Relaxed crystal structures

InSn4 (P6/mmm), relaxed in PBEsol:
{"group": "P6/mmm", "cell": {"a": 3.201, "c": 14.998}, "sites": [["In", "1a", 0, 0, 0], ["Sn", "2e", 0, 0, 0.2], ["Sn", "2e", 0, 0, 0.3998]]}

Sn4Sb (R-3m), relaxed in r2SCAN:
{"group": "R-3m", "cell": {"a": 4.335, "c": 26.662}, "sites": [["Sb", "3a", 0, 0, 0], ["Sn", "6c", 0, 0, 0.1964], ["Sn", "6c", 0, 0, 0.3992]]}

HgSn4 (P6/mmm), relaxed in r2SCAN:
{"group": "P6/mmm", "cell": {"a": 3.244, "c": 14.994}, "sites": [["Hg", "1a", 0, 0, 0], ["Sn", "2e", 0, 0, 0.196], ["Sn", "2e", 0, 0, 0.3993]]}

Sn4As (R-3m), relaxed in r2SCAN:
{"group": "R-3m", "cell": {"a": 4.204, "c": 26.446}, "sites": [["As", "3a", 0, 0, 0], ["Sn", "6c", 0, 0, 0.1978], ["Sn", "6c", 0, 0, 0.3934]]}

Sn4Sb (C2/m), relaxed in r2SCAN:
{"group": "C2/m", "cell": {"a": 13.036, "b": 4.322, "c": 5.3, "beta": 105.58}, "sites": [["Sb", "2a", 0, 0, 0], ["Sn", "4i", 0.2026, 0, 0.8075], ["Sn", "4i", 0.4013, 0, 0.5978]]}

LiSn4 (P-6m2), relaxed in r2SCAN:
{"group": "P-6m2", "cell": {"a": 3.265, "c": 13.599}, "sites": [["Li", "1c", "1/3", "2/3", 0], ["Sn", "2g", 0, 0, 0.1683], ["Sn", "2g", 0, 0, 0.3887]]}

Sn4Bi (R-3m), relaxed in r2SCAN:
{"group": "R-3m", "cell": {"a": 4.383, "c": 26.834}, "sites": [["Bi", "3a", 0, 0, 0], ["Sn", "6c", 0, 0, 0.1975], ["Sn", "6c", 0, 0, 0.403]]}

Sn4Sb (P-3m1), relaxed in r2SCAN:
{"group": "P-3m1", "cell": {"a": 4.578, "c": 19.151}, "sites": [["Sn", "2d", "1/3", "2/3", 0.0256], ["Sn", "2d", "1/3", "2/3", 0.174], ["Sn", "2c", 0, 0, 0.2248], ["Sn", "2c", 0, 0, 0.3732], ["Sb", "2d", "1/3", "2/3", 0.5631]]}

Sn4Sb (I41/a), relaxed in r2SCAN:
{"group": "I4_1/a", "origin": 1, "cell": {"a": 10.585, "c": 6.684}, "sites": [["Sb", "4a", 0, 0, 0], ["Sn", "16f", 0.2033, 0.3997, 0.001]]}
